Relaxed structures from a DFT study of these cases:
- tricarbonyl(trimethylenemethane)ruthenium adsorbed on a full inhibitor layer of trimethoxy(propyl)silane (bound by Si(nPr)(OMe)3 + H* → SiC5H13O2* + CH4O; 2.3 per nm²) on hydroxylated monoclinic ZrO2(-111), with 4.5 bridging OH per nm²
- the reaction O-H* + Ru(tmm)(CO)3 → O-Ru(CO)3(tmm·H)* (Ru(tmm)(CO)3 = tricarbonyl(trimethylenemethane)ruthenium) at a full inhibitor layer of trimethoxy(propyl)silane (bound by Si(nPr)(OMe)3 + H* → SiC5H13O2* + CH4O; 2.3 per nm²) on hydroxylated monoclinic ZrO2(-111), with 4.5 bridging OH per nm²
- the reaction [C5H13O2Si]* + Ru(tmm)(CO)3 → [C5H13O2Si]Ru(tmm)(CO)2* + CO (Ru(tmm)(CO)3 = tricarbonyl(trimethylenemethane)ruthenium) at a full inhibitor layer of trimethoxy(propyl)silane (bound by Si(nPr)(OMe)3 + H* → SiC5H13O2* + CH4O; 2.3 per nm²) on hydroxylated monoclinic ZrO2(-111), with 4.5 bridging OH per nm²
- the reaction Ru(tmm)(CO)3 → Ru(tmm)(CO)2* + CO (Ru(tmm)(CO)3 = tricarbonyl(trimethylenemethane)ruthenium) at a full inhibitor layer of trimethoxy(propyl)silane (bound by Si(nPr)(OMe)3 + H* → SiC5H13O2* + CH4O; 2.3 per nm²) on hydroxylated monoclinic ZrO2(-111), with 4.5 bridging OH per nm²
- tricarbonyl(trimethylenemethane)ruthenium adsorbed on a full inhibitor layer of trimethoxy(propyl)silane (bound by Si(nPr)(OMe)3 + H* → SiC5H13O2* + CH4O; 2.3 per nm²), less one molecule per cell, on hydroxylated monoclinic ZrO2(-111), with 4.5 bridging OH per nm²
- the reaction O-H* + Ru(tmm)(CO)3 → O-Ru(CO)3(tmm·H)* (Ru(tmm)(CO)3 = tricarbonyl(trimethylenemethane)ruthenium) at a full inhibitor layer of trimethoxy(propyl)silane (bound by Si(nPr)(OMe)3 + H* → SiC5H13O2* + CH4O; 2.3 per nm²), less one molecule per cell, on hydroxylated monoclinic ZrO2(-111), with 4.5 bridging OH per nm²
- the reaction Ru(tmm)(CO)3 → Ru(tmm)(CO)2* + CO (Ru(tmm)(CO)3 = tricarbonyl(trimethylenemethane)ruthenium) at a full inhibitor layer of trimethoxy(propyl)silane (bound by Si(nPr)(OMe)3 + H* → SiC5H13O2* + CH4O; 2.3 per nm²), less one molecule per cell, on hydroxylated monoclinic ZrO2(-111), with 4.5 bridging OH per nm²
- the reaction [C5H13O2Si]* + Ru(tmm)(CO)3 → [C5H13O2Si]Ru(tmm)(CO)2* + CO (Ru(tmm)(CO)3 = tricarbonyl(trimethylenemethane)ruthenium) at a full inhibitor layer of trimethoxy(propyl)silane (bound by Si(nPr)(OMe)3 + H* → SiC5H13O2* + CH4O; 2.3 per nm²), less one molecule per cell, on hydroxylated monoclinic ZrO2(-111), with 4.5 bridging OH per nm²

They can include metastable forms and reference structures, such as a clean host or a free molecule. Learned potentials proposed many of the starting structures, and made any amorphous part.

A slab (C15H48O84Si3Zr36), relaxed in r2SCAN+rVV10 with the first 45 atoms held:
186
Lattice="11.9703 0 0 -4.9808 11.1149 0 0 0 30" pbc="T T F"
H 0.136 2.003 6.001
H 6.455 5.707 6.001
H 0.808 9.414 6
H 7.439 2.711 6.131
H 1.79 6.416 6.131
H -3.862 10.115 6.135
O -0.314 2.757 6.399
O 6.005 6.461 6.4
O 0.357 10.167 6.4
O 7.946 3.331 6.665
O 2.297 7.037 6.664
O -3.355 10.739 6.665
O 10.665 0.424 7.316
O 5.014 4.129 7.315
O -0.636 7.834 7.316
O 4.149 0.677 7.63
O 8.146 0.699 7.563
Zr 9.684 2.355 7.648
O -1.501 4.382 7.631
O 2.496 4.404 7.561
Zr 4.033 6.059 7.648
O -3.155 8.109 7.562
O 4.819 8.087 7.63
Zr -1.617 9.764 7.648
Zr 3.741 2.632 8.046
Zr -1.91 6.337 8.046
Zr 4.411 10.042 8.046
Zr 6.226 0.108 8.101
Zr 0.575 3.813 8.1
Zr 6.894 7.518 8.101
O 1.751 2.014 8.175
O 8.07 5.719 8.178
O 2.42 9.424 8.178
Zr 0.501 0.4 8.405
Zr 6.821 4.106 8.405
Zr 1.17 7.811 8.405
O 5.89 2.14 8.743
O 0.24 5.845 8.743
O 6.559 9.55 8.743
O -0.659 2.231 9.026
O 5.661 5.936 9.027
O 0.01 9.641 9.027
O 8.57 3.07 9.241
O 2.919 6.775 9.241
O -2.731 10.48 9.241
O 3.788 2.987 9.99
O -1.861 6.692 9.989
O 4.459 10.397 9.989
O 6.672 0.174 10.317
O 1.022 3.879 10.317
O 7.341 7.584 10.317
O 0.251 0.317 10.539
O 6.57 4.022 10.539
O 0.92 7.726 10.539
Zr 5.545 2.035 10.862
Zr -0.104 5.74 10.862
Zr 6.216 9.445 10.862
O 4.253 0.467 11.105
O -1.398 4.172 11.104
O 4.922 7.877 11.106
Zr -0.265 2.323 11.156
Zr 6.054 6.027 11.155
Zr 0.404 9.732 11.155
Zr 8.619 3.54 11.267
Zr 2.968 7.243 11.268
Zr -2.682 10.949 11.268
O 9.731 1.736 11.383
O 4.08 5.441 11.381
O -1.57 9.146 11.382
Zr 8.447 0.152 11.58
Zr 2.796 3.857 11.583
Zr -2.854 7.561 11.581
O 1.797 1.855 11.909
O 8.116 5.56 11.907
O 2.467 9.264 11.907
O 7.292 1.98 12.077
O 1.641 5.684 12.077
O -4.009 9.39 12.076
O 4.588 2.996 12.448
O -1.061 6.702 12.447
O 5.26 10.408 12.446
O -0.271 2.661 13.194
O 6.047 6.362 13.193
O 0.399 10.069 13.193
O 8.909 3.594 13.483
O 3.258 7.298 13.486
O -2.392 11.004 13.484
O 8.131 0.048 13.675
O 2.482 3.753 13.681
O -3.171 7.457 13.676
Zr 1.488 1.745 14.057
Zr 7.807 5.449 14.055
Zr 2.157 9.154 14.055
Zr 7.647 2.027 14.306
Zr 1.996 5.733 14.313
Zr -3.654 9.438 14.309
O 0.256 0.16 14.537
O 5.671 1.479 14.48
Zr 4.534 3.27 14.47
O 6.578 3.862 14.538
O 0.021 5.185 14.483
Zr -1.118 6.977 14.467
O 0.926 7.57 14.541
O 6.341 8.891 14.48
Zr 5.203 10.682 14.466
Zr -1.276 3.614 14.73
Zr 5.047 7.319 14.729
Zr -0.604 11.02 14.729
O 9.736 1.655 15.005
O 4.087 5.358 15.013
O -1.566 9.062 15.006
O 3.276 1.727 15.117
O -2.374 5.435 15.113
O 3.946 9.142 15.113
O 0.526 2.77 15.694
O 6.85 6.476 15.688
O 1.2 10.182 15.692
H 1.074 3.474 16.096
H 7.398 7.182 16.085
H 1.752 10.897 16.073
O 7.713 1.391 16.285
O 2.06 5.126 16.296
O -3.59 8.82 16.289
O 10.243 0.112 16.748
O 4.579 3.816 16.74
O -1.075 7.516 16.749
Si 9.255 1.535 16.839
O 9.905 3.161 16.784
Si 3.607 5.252 16.839
O 4.271 6.873 16.778
Si -2.048 8.948 16.845
O -1.368 10.56 16.789
H 6.132 2.599 17.316
H 0.488 6.324 17.358
H 6.829 10.053 17.383
H 0.135 0.684 17.47
H 3.929 1.341 17.471
H -1.722 5.06 17.452
H 4.855 8.713 17.46
H 0.74 8.062 17.597
C 6.377 11.014 17.626
C 5.6 3.476 17.685
C 0.004 7.253 17.657
H 6.312 4.302 17.774
C 3.926 0.327 17.871
C 10.105 4.066 17.875
C 4.407 7.804 17.857
H 4.912 0.081 18.276
H 3.428 8.058 18.265
H 7.996 7.419 18.435
H 2.479 10.984 18.379
H -0.987 3.769 18.452
H 9.228 4.086 18.521
H 1.504 3.981 18.576
H 5.041 7.386 18.641
H 3.177 0.256 18.657
C 8.88 1.463 18.703
H 5.163 3.26 18.664
C 3.277 5.186 18.709
H -0.369 7.168 18.679
C -2.419 8.887 18.709
H 6.047 11.019 18.667
H 2.957 3.038 18.754
H 8.159 2.269 18.898
H -3.093 9.729 18.916
H 2.698 6.075 18.989
H -2.473 6.743 19.014
C 8.226 0.14 19.115
C 2.462 3.951 19.106
C -3.143 7.603 19.125
H 3.984 10.448 19.08
H 4.191 5.236 19.316
H 9.734 1.673 19.359
H -1.547 9.047 19.356
C 7.596 0.188 20.503
H 6.807 0.944 20.543
C 2.216 3.846 20.606
C 8.297 7.648 20.553
H 7.593 8.476 20.677
H 7.779 6.725 20.825
H 2.172 10.343 20.782
H 1.608 2.974 20.859
H 1.699 4.734 20.979
H 3.16 3.765 21.152
H 8.337 0.449 21.262
H -2.862 7.8 21.27

A slab (C17H42O85RuSi2Zr36), relaxed in r2SCAN+rVV10 with the first 45 atoms held:
183
Lattice="11.9703 0 0 -4.9808 11.1149 0 0 0 32.5" pbc="T T F"
H 0.136 2.003 6.001
H 6.455 5.707 6.001
H 0.808 9.414 6
H 7.439 2.711 6.131
H 1.79 6.416 6.131
H -3.862 10.115 6.135
O -0.314 2.757 6.399
O 6.005 6.461 6.4
O 0.357 10.167 6.4
O 7.946 3.331 6.665
O 2.297 7.037 6.664
O -3.355 10.739 6.665
O 10.665 0.424 7.316
O 5.014 4.129 7.315
O -0.636 7.834 7.316
O 4.149 0.677 7.63
O 8.146 0.699 7.563
Zr 9.684 2.355 7.648
O -1.501 4.382 7.631
O 2.496 4.404 7.561
Zr 4.033 6.059 7.648
O -3.155 8.109 7.562
O 4.819 8.087 7.63
Zr -1.617 9.764 7.648
Zr 3.741 2.632 8.046
Zr -1.91 6.337 8.046
Zr 4.411 10.042 8.046
Zr 6.226 0.108 8.101
Zr 0.575 3.813 8.1
Zr 6.894 7.518 8.101
O 1.751 2.014 8.175
O 8.07 5.719 8.178
O 2.42 9.424 8.178
Zr 0.501 0.4 8.405
Zr 6.821 4.106 8.405
Zr 1.17 7.811 8.405
O 5.89 2.14 8.743
O 0.24 5.845 8.743
O 6.559 9.55 8.743
O -0.659 2.231 9.026
O 5.661 5.936 9.027
O 0.01 9.641 9.027
O 8.57 3.07 9.241
O 2.919 6.775 9.241
O -2.731 10.48 9.241
O 3.79 2.989 9.985
O -1.864 6.694 9.993
O 4.457 10.401 9.99
O 6.672 0.172 10.316
O 1.016 3.879 10.31
O 7.346 7.584 10.317
O 0.251 0.315 10.54
O 6.571 4.021 10.536
O 0.918 7.73 10.539
Zr 5.556 2.027 10.848
Zr -0.106 5.744 10.869
Zr 6.214 9.443 10.864
O 4.255 0.471 11.111
O -1.395 4.169 11.115
Zr 6.058 6.028 11.138
O 4.92 7.875 11.092
Zr -0.266 2.318 11.16
Zr 0.404 9.732 11.16
Zr 8.621 3.534 11.27
Zr 2.964 7.243 11.271
Zr -2.683 10.952 11.269
O 9.733 1.732 11.387
O 4.086 5.441 11.382
O -1.571 9.151 11.384
Zr 8.448 0.148 11.592
Zr 2.774 3.872 11.559
Zr -2.851 7.563 11.591
O 1.798 1.859 11.904
O 8.124 5.551 11.91
O 2.464 9.265 11.913
O 7.293 1.98 12.069
O 1.64 5.687 12.07
O -4.003 9.392 12.079
O 4.582 3.014 12.423
O 5.25 10.393 12.446
O -1.058 6.711 12.455
O -0.271 2.646 13.199
O 6.088 6.414 13.168
O 0.393 10.058 13.2
O 8.91 3.59 13.499
O 3.253 7.281 13.467
O -2.379 11.027 13.503
O 8.132 0.046 13.695
O 2.467 3.756 13.654
O -3.167 7.448 13.691
Zr 1.49 1.749 14.067
Zr 7.84 5.451 14.056
Zr 2.155 9.142 14.06
Zr 7.642 2.034 14.328
Zr -3.659 9.439 14.317
O 5.666 1.496 14.434
Zr 4.527 3.317 14.378
Zr 2.043 5.708 14.365
O 0.252 0.153 14.516
O 6.565 3.889 14.522
O 0.032 5.175 14.468
Zr -1.093 6.966 14.484
O 6.344 8.867 14.487
Zr 5.199 10.652 14.477
O 0.948 7.553 14.568
Zr -1.255 3.6 14.746
Zr 5.044 7.256 14.676
Zr -0.596 11.043 14.727
O 9.73 1.634 15.029
O 4.129 5.347 14.97
O -1.568 9.065 15.011
O 3.298 1.793 15.147
O -2.364 5.426 15.136
O 3.945 9.082 15.097
O 0.546 2.767 15.684
O 6.809 6.441 15.717
O 1.212 10.203 15.686
H 1.081 3.5 16.077
H 7.346 7.167 16.094
H 1.756 10.897 16.105
O 7.688 1.536 16.322
O 1.874 5.06 16.336
O -3.597 8.861 16.3
O 10.16 0.059 16.7
H 5.486 4.251 16.716
Si 9.255 1.539 16.842
O 10.011 3.116 16.809
H 2.739 4.973 16.751
O -1.075 7.537 16.753
Si -2.046 8.966 16.834
O -1.328 10.565 16.78
O 4.521 7.399 17.23
H 6.392 9.621 17.263
H 4.267 3.003 17.378
H 0.539 6.419 17.36
H 4.863 0.9 17.57
C 5.059 3.721 17.562
H -0.705 4.559 17.553
C 5.816 10.418 17.734
C -0.101 7.209 17.752
C 3.987 0.315 17.86
C -1.51 3.913 17.906
H 7.205 5.165 18.021
H 0.52 8.084 17.968
H 3.151 0.988 18.069
C 4.547 6.595 18.057
H 9.642 4.529 18.282
H 6.51 11.056 18.284
H 5.082 9.996 18.421
H 3.065 10.567 18.494
H 7.741 7.8 18.564
H 6.908 0.752 18.683
C 8.941 1.432 18.715
H -1.119 3.282 18.703
C 5.908 3.569 18.704
H -0.589 6.872 18.669
C -2.4 8.927 18.705
H -2.814 6.801 18.765
H -0.744 10.857 18.751
C 6.805 4.664 18.896
C 7.87 0.383 19.048
H -2.938 9.85 18.964
H 8.582 2.404 19.072
C -3.278 7.736 19.102
Ru 4.628 5.128 19.236
H 9.848 1.226 19.296
H -1.501 8.927 19.332
C 2.739 4.83 19.434
O 1.623 4.63 19.576
H 4.502 2.324 19.795
H 7.4 4.701 19.8
C 5.28 3.072 19.887
C 7.772 0.072 20.536
C 8.431 7.664 20.602
H 5.844 3.061 20.81
H 1.99 10.475 20.753
C 4.852 6.052 20.908
H 7.793 6.817 20.868
H 3.726 10.761 20.912
H 7.935 8.573 20.954
H 7.576 0.982 21.11
H -2.604 7.565 21.158
O 5.006 6.598 21.9

A slab (C17H42O85RuSi2Zr36), relaxed in r2SCAN+rVV10 with the first 45 atoms held:
183
Lattice="11.9703 0 0 -4.9808 11.1149 0 0 0 32.5" pbc="T T F"
H 0.136 2.003 6.001
H 6.455 5.707 6.001
H 0.808 9.414 6
H 7.439 2.711 6.131
H 1.79 6.416 6.131
H -3.862 10.115 6.135
O -0.314 2.757 6.399
O 6.005 6.461 6.4
O 0.357 10.167 6.4
O 7.946 3.331 6.665
O 2.297 7.037 6.664
O -3.355 10.739 6.665
O 10.665 0.424 7.316
O 5.014 4.129 7.315
O -0.636 7.834 7.316
O 4.149 0.677 7.63
O 8.146 0.699 7.563
Zr 9.684 2.355 7.648
O -1.501 4.382 7.631
O 2.496 4.404 7.561
Zr 4.033 6.059 7.648
O -3.155 8.109 7.562
O 4.819 8.087 7.63
Zr -1.617 9.764 7.648
Zr 3.741 2.632 8.046
Zr -1.91 6.337 8.046
Zr 4.411 10.042 8.046
Zr 6.226 0.108 8.101
Zr 0.575 3.813 8.1
Zr 6.894 7.518 8.101
O 1.751 2.014 8.175
O 8.07 5.719 8.178
O 2.42 9.424 8.178
Zr 0.501 0.4 8.405
Zr 6.821 4.106 8.405
Zr 1.17 7.811 8.405
O 5.89 2.14 8.743
O 0.24 5.845 8.743
O 6.559 9.55 8.743
O -0.659 2.231 9.026
O 5.661 5.936 9.027
O 0.01 9.641 9.027
O 8.57 3.07 9.241
O 2.919 6.775 9.241
O -2.731 10.48 9.241
O 3.789 2.988 9.985
O -1.865 6.694 9.992
O 4.459 10.401 9.99
O 6.672 0.172 10.315
O 1.016 3.878 10.31
O 7.347 7.586 10.318
O 0.25 0.314 10.541
O 6.571 4.022 10.536
O 0.918 7.73 10.538
Zr 5.555 2.026 10.847
Zr -0.107 5.745 10.868
Zr 6.216 9.444 10.867
O 4.255 0.47 11.117
O -1.395 4.17 11.116
Zr 6.057 6.029 11.138
O 4.92 7.875 11.089
Zr -0.266 2.317 11.16
Zr 0.404 9.731 11.158
Zr 8.621 3.535 11.269
Zr 2.964 7.244 11.27
Zr -2.685 10.95 11.273
O 9.732 1.732 11.386
O 4.086 5.442 11.383
O -1.572 9.151 11.382
Zr 8.449 0.146 11.591
Zr 2.773 3.871 11.558
Zr -2.853 7.566 11.593
O 1.797 1.855 11.907
O 8.121 5.554 11.911
O 2.467 9.264 11.911
O 7.292 1.979 12.066
O 1.64 5.688 12.071
O -4.004 9.393 12.088
O 4.581 3.017 12.418
O -1.059 6.713 12.451
O 5.253 10.39 12.452
O -0.275 2.639 13.198
O 6.09 6.426 13.169
O 0.394 10.048 13.198
O 8.904 3.593 13.493
O 3.258 7.286 13.469
O -2.384 11.021 13.51
O 2.462 3.752 13.65
O 8.133 0.044 13.692
O -3.167 7.454 13.696
Zr 1.486 1.749 14.072
Zr 7.835 5.452 14.056
Zr 2.159 9.142 14.06
Zr 7.637 2.034 14.319
Zr -3.654 9.434 14.343
O 5.661 1.495 14.418
Zr 4.523 3.317 14.374
Zr 2.044 5.705 14.361
O 0.254 0.15 14.533
O 6.562 3.89 14.522
O 0.032 5.174 14.466
Zr -1.089 6.968 14.477
O 6.351 8.869 14.516
Zr 5.201 10.657 14.483
O 0.954 7.549 14.571
Zr -1.262 3.602 14.739
Zr 5.043 7.257 14.681
Zr -0.593 11.042 14.718
O 9.722 1.644 15.026
O 4.131 5.343 14.958
O -1.554 9.059 15.016
O 3.295 1.795 15.144
O -2.366 5.431 15.123
O 3.949 9.086 15.107
O 0.523 2.764 15.688
O 6.803 6.435 15.726
O 1.218 10.204 15.679
H 1.062 3.502 16.074
H 7.34 7.156 16.11
H 1.763 10.904 16.09
O 7.668 1.516 16.307
O 1.883 5.017 16.319
O -3.563 8.863 16.341
O 10.159 0.096 16.703
H 5.455 4.218 16.741
H 2.746 4.918 16.735
O -1.066 7.507 16.744
Si 9.231 1.554 16.839
O 9.935 3.159 16.792
Si -2.003 8.963 16.848
O -1.304 10.574 16.766
O 4.421 7.301 17.212
H 4.215 2.963 17.341
H 0.468 6.268 17.324
H 6.786 10.132 17.373
H 4.903 0.936 17.48
H -1.729 5.047 17.5
C 4.999 3.677 17.565
C -0.059 7.143 17.7
C 5.787 10.406 17.713
C 4.053 0.34 17.819
H 0.658 7.962 17.81
C -1.658 4.023 17.867
H 5.199 9.501 17.864
H 3.217 1 18.063
H 7.122 5.124 18.116
C 4.433 6.514 18.056
H -0.633 3.806 18.172
H 7.068 8.097 18.368
H 7.001 0.45 18.604
C 8.883 1.467 18.706
C 5.81 3.51 18.733
H 9.641 3.901 18.715
H -2.801 6.848 18.708
H -0.511 6.916 18.667
C -2.214 8.951 18.74
H 3.369 10.466 18.66
H -0.621 10.898 18.702
H 5.855 10.951 18.653
H 8.349 2.384 18.975
C 6.692 4.609 18.968
H -2.74 9.868 19.035
C 7.973 0.29 19.079
Ru 4.504 5.052 19.242
H -1.238 9.012 19.234
H 9.783 1.463 19.334
C -2.988 7.748 19.308
C 2.615 4.736 19.412
C 7.48 7.988 19.371
O 1.503 4.518 19.56
H 4.376 2.247 19.77
C 5.148 2.997 19.889
H 7.253 4.642 19.895
H 6.965 7.164 19.864
H 7.258 8.903 19.928
H -2.627 7.518 20.317
C 7.79 0.126 20.583
H 5.682 2.983 20.831
H 2.122 10.426 20.824
C 4.689 5.97 20.923
H 7.392 1.043 21.027
H 3.763 11.029 21.073
O 4.835 6.521 21.913

A slab (C10H36O82Si2Zr36), relaxed in r2SCAN+rVV10 with the first 45 atoms held:
166
Lattice="11.9703 0 0 -4.9808 11.1149 0 0 0 30" pbc="T T F"
H 0.136 2.003 6.001
H 6.455 5.707 6.001
H 0.808 9.414 6
H 7.439 2.711 6.131
H 1.79 6.416 6.131
H -3.862 10.115 6.135
O -0.314 2.757 6.399
O 6.005 6.461 6.4
O 0.357 10.167 6.4
O 7.946 3.331 6.665
O 2.297 7.037 6.664
O -3.355 10.739 6.665
O 10.665 0.424 7.316
O 5.014 4.129 7.315
O -0.636 7.834 7.316
O 4.149 0.677 7.63
O 8.146 0.699 7.563
Zr 9.684 2.355 7.648
O -1.501 4.382 7.631
O 2.496 4.404 7.561
Zr 4.033 6.059 7.648
O -3.155 8.109 7.562
O 4.819 8.087 7.63
Zr -1.617 9.764 7.648
Zr 3.741 2.632 8.046
Zr -1.91 6.337 8.046
Zr 4.411 10.042 8.046
Zr 6.226 0.108 8.101
Zr 0.575 3.813 8.1
Zr 6.894 7.518 8.101
O 1.751 2.014 8.175
O 8.07 5.719 8.178
O 2.42 9.424 8.178
Zr 0.501 0.4 8.405
Zr 6.821 4.106 8.405
Zr 1.17 7.811 8.405
O 5.89 2.14 8.743
O 0.24 5.845 8.743
O 6.559 9.55 8.743
O -0.659 2.231 9.026
O 5.661 5.936 9.027
O 0.01 9.641 9.027
O 8.57 3.07 9.241
O 2.919 6.775 9.241
O -2.731 10.48 9.241
O 3.782 2.992 9.985
O -1.857 6.698 9.999
O 4.468 10.422 9.981
O 6.671 0.185 10.304
O 1.024 3.894 10.324
O 7.355 7.577 10.326
O 0.251 0.317 10.541
O 6.57 4.026 10.541
O 0.913 7.723 10.544
Zr 5.553 2.029 10.837
Zr -0.102 5.744 10.87
Zr 6.223 9.443 10.862
O 4.248 0.465 11.092
O -1.401 4.169 11.07
O 4.923 7.878 11.054
Zr 0.403 9.737 11.149
Zr -0.268 2.328 11.159
Zr 6.046 6.035 11.171
Zr 8.619 3.549 11.275
Zr 2.971 7.259 11.251
Zr -2.684 10.939 11.272
O 9.746 1.746 11.417
O 4.073 5.441 11.374
O -1.563 9.129 11.408
Zr 8.451 0.162 11.569
Zr 2.772 3.874 11.578
Zr -2.859 7.549 11.601
O 1.791 1.848 11.9
O 8.108 5.554 11.935
O 2.471 9.292 11.867
O 7.295 1.989 12.061
O 1.647 5.701 12.119
O -4.005 9.385 12.082
O 4.563 2.992 12.409
O 5.252 10.384 12.433
O -1.079 6.615 12.483
O -0.229 2.765 13.199
O 6.059 6.413 13.203
O 0.418 10.101 13.173
O 3.309 7.345 13.389
O 8.927 3.6 13.504
O -2.382 11.013 13.5
O 8.153 0.062 13.669
O 2.425 3.742 13.681
O -3.169 7.458 13.705
Zr 1.522 1.749 14.045
Zr 2.185 9.175 14.009
Zr 7.796 5.465 14.079
Zr 7.661 2.037 14.316
Zr 2.119 5.795 14.324
Zr -3.682 9.421 14.34
O 5.694 1.461 14.422
Zr 4.538 3.271 14.361
O 0.923 7.597 14.352
O 0.257 0.157 14.493
O 6.582 3.863 14.543
Zr -1.071 6.987 14.487
O 6.324 8.858 14.532
Zr 5.216 10.66 14.456
Zr -0.583 11.031 14.712
Zr -1.239 3.631 14.759
O 0.165 5.216 14.806
O 4.153 5.223 14.787
Zr 4.938 7.242 14.782
O 9.762 1.653 15.048
O -1.549 9.053 15.02
O 3.306 1.756 15.136
O -2.348 5.434 15.104
O 3.945 9.151 15.121
O 0.495 2.65 15.722
O 1.222 10.149 15.674
O 6.739 6.448 15.758
O 3.007 6.839 16.045
H 7.277 7.162 16.148
H 1.761 10.851 16.087
O 7.682 1.475 16.294
O -3.561 8.909 16.339
H 0.243 1.982 16.369
H 2.565 7.618 16.403
O 10.213 0.082 16.707
O -1.007 7.548 16.742
Si 9.233 1.525 16.836
O 9.947 3.142 16.82
Si -1.996 8.987 16.843
O -1.293 10.587 16.776
H 0.502 6.293 17.324
H 6.579 9.822 17.411
H 4.737 1.076 17.508
H -1.585 5.015 17.507
C -0.051 7.146 17.72
H 4.866 9.396 17.665
C 5.595 10.211 17.68
C 3.96 0.385 17.841
C 9.875 4.122 17.86
H 0.65 7.962 17.917
H 3.061 0.953 18.088
H 8.835 4.381 18.065
H 6.919 0.585 18.633
H 7.851 7.79 18.619
H 3.177 10.483 18.566
C 8.886 1.424 18.703
H -0.537 6.858 18.655
C -2.295 8.925 18.719
H 5.628 10.645 18.678
H -0.662 10.965 18.719
H -1.616 3.753 18.767
H -2.702 6.794 18.787
H 8.436 2.37 19.021
H -2.829 9.842 19.001
C 7.889 0.311 19.055
C -3.157 7.729 19.136
H 9.794 1.323 19.311
H -1.374 8.932 19.315
C 7.755 0.075 20.554
C -3.384 7.648 20.641
H 2.025 10.427 20.78
H 7.956 6.797 20.912
H 8.1 8.555 21.007
H 3.723 10.861 20.985
H 7.464 0.995 21.068
H -2.436 7.547 21.176

A slab (C10H36O82Si2Zr36), relaxed in r2SCAN+rVV10 with the first 45 atoms held:
166
Lattice="11.9703 0 0 -4.9808 11.1149 0 0 0 30" pbc="T T F"
H 0.136 2.003 6.001
H 6.455 5.707 6.001
H 0.808 9.414 6
H 7.439 2.711 6.131
H 1.79 6.416 6.131
H -3.862 10.115 6.135
O -0.314 2.757 6.399
O 6.005 6.461 6.4
O 0.357 10.167 6.4
O 7.946 3.331 6.665
O 2.297 7.037 6.664
O -3.355 10.739 6.665
O 10.665 0.424 7.316
O 5.014 4.129 7.315
O -0.636 7.834 7.316
O 4.149 0.677 7.63
O 8.146 0.699 7.563
Zr 9.684 2.355 7.648
O -1.501 4.382 7.631
O 2.496 4.404 7.561
Zr 4.033 6.059 7.648
O -3.155 8.109 7.562
O 4.819 8.087 7.63
Zr -1.617 9.764 7.648
Zr 3.741 2.632 8.046
Zr -1.91 6.337 8.046
Zr 4.411 10.042 8.046
Zr 6.226 0.108 8.101
Zr 0.575 3.813 8.1
Zr 6.894 7.518 8.101
O 1.751 2.014 8.175
O 8.07 5.719 8.178
O 2.42 9.424 8.178
Zr 0.501 0.4 8.405
Zr 6.821 4.106 8.405
Zr 1.17 7.811 8.405
O 5.89 2.14 8.743
O 0.24 5.845 8.743
O 6.559 9.55 8.743
O -0.659 2.231 9.026
O 5.661 5.936 9.027
O 0.01 9.641 9.027
O 8.57 3.07 9.241
O 2.919 6.775 9.241
O -2.731 10.48 9.241
O 3.784 2.993 9.985
O -1.857 6.699 9.999
O 4.468 10.422 9.982
O 6.671 0.186 10.304
O 1.025 3.895 10.323
O 7.355 7.578 10.326
O 0.25 0.316 10.54
O 6.57 4.026 10.541
O 0.913 7.723 10.544
Zr 5.554 2.028 10.838
Zr -0.103 5.744 10.871
Zr 6.222 9.443 10.862
O 4.248 0.465 11.09
O -1.402 4.17 11.068
O 4.923 7.878 11.054
Zr 0.403 9.737 11.149
Zr -0.267 2.327 11.155
Zr 6.046 6.035 11.173
Zr 8.618 3.549 11.276
Zr 2.971 7.259 11.251
Zr -2.683 10.938 11.271
O 9.747 1.746 11.416
O 4.074 5.441 11.375
O -1.562 9.128 11.409
Zr 8.451 0.162 11.571
Zr 2.773 3.874 11.577
Zr -2.86 7.548 11.603
O 1.795 1.848 11.894
O 8.107 5.555 11.935
O 2.47 9.293 11.868
O 7.295 1.989 12.063
O 1.647 5.702 12.118
O -4.005 9.385 12.081
O 4.564 2.99 12.411
O 5.25 10.384 12.436
O -1.081 6.613 12.485
O -0.223 2.768 13.19
O 6.059 6.414 13.204
O 0.418 10.104 13.174
O 3.31 7.347 13.39
O 8.926 3.602 13.5
O -2.381 11.014 13.498
O 8.151 0.061 13.671
O 2.426 3.743 13.679
O -3.17 7.458 13.708
Zr 1.526 1.75 14.038
Zr 2.184 9.176 14.01
Zr 7.796 5.467 14.082
Zr 7.662 2.038 14.32
Zr 2.119 5.796 14.322
O 0.92 7.599 14.35
Zr -3.686 9.425 14.34
O 5.697 1.461 14.433
Zr 4.54 3.272 14.363
O 0.254 0.162 14.484
O 6.582 3.865 14.543
Zr -1.074 6.986 14.491
O 6.32 8.861 14.531
Zr 5.213 10.662 14.459
Zr -1.237 3.632 14.743
Zr -0.584 11.03 14.715
O 0.168 5.217 14.805
O 4.152 5.224 14.789
Zr 4.936 7.243 14.783
O 9.758 1.662 15.04
O -1.557 9.055 15.02
O 3.307 1.755 15.135
O -2.347 5.432 15.108
O 3.944 9.153 15.126
O 0.502 2.646 15.715
O 1.224 10.151 15.677
O 6.737 6.452 15.758
O 3.002 6.839 16.044
H 1.767 10.857 16.079
H 7.275 7.164 16.152
O 7.698 1.474 16.301
H 0.236 1.953 16.329
O -3.572 8.925 16.339
H 2.559 7.616 16.404
O 10.219 0.1 16.717
O -1.014 7.552 16.736
Si 9.251 1.544 16.839
O 10.016 3.135 16.811
Si -2.006 8.99 16.843
O -1.292 10.583 16.78
H 0.502 6.307 17.307
H 6.35 9.642 17.406
H 4.867 0.968 17.539
H -2.077 4.974 17.706
C -0.09 7.118 17.729
C 5.486 10.228 17.726
C 4.007 0.367 17.844
H -0.483 4.178 17.791
H 4.614 9.579 17.839
C -1.563 4.024 17.857
H 3.161 1.027 18.04
H 0.58 7.938 18.003
H -2.818 6.785 18.602
H -0.607 6.762 18.623
H 7.78 7.849 18.632
C 8.9 1.492 18.707
H 6.856 2.14 18.728
H 7.969 3.47 18.703
C -2.314 8.895 18.718
H 5.708 10.706 18.68
H -0.713 10.928 18.744
H 10.163 3.616 18.834
H 8.547 0.48 18.94
H -2.829 9.812 19.032
C 7.808 2.48 19.144
C -3.202 7.696 19.075
H 9.797 1.627 19.326
H -1.395 8.856 19.316
C -3.341 7.46 20.574
C 7.697 2.622 20.658
H 7.968 6.618 20.79
H 6.867 3.273 20.941
H -2.369 7.249 21.031
H 7.541 1.65 21.131
H 8.609 3.048 21.084
H 8.221 8.344 21.071
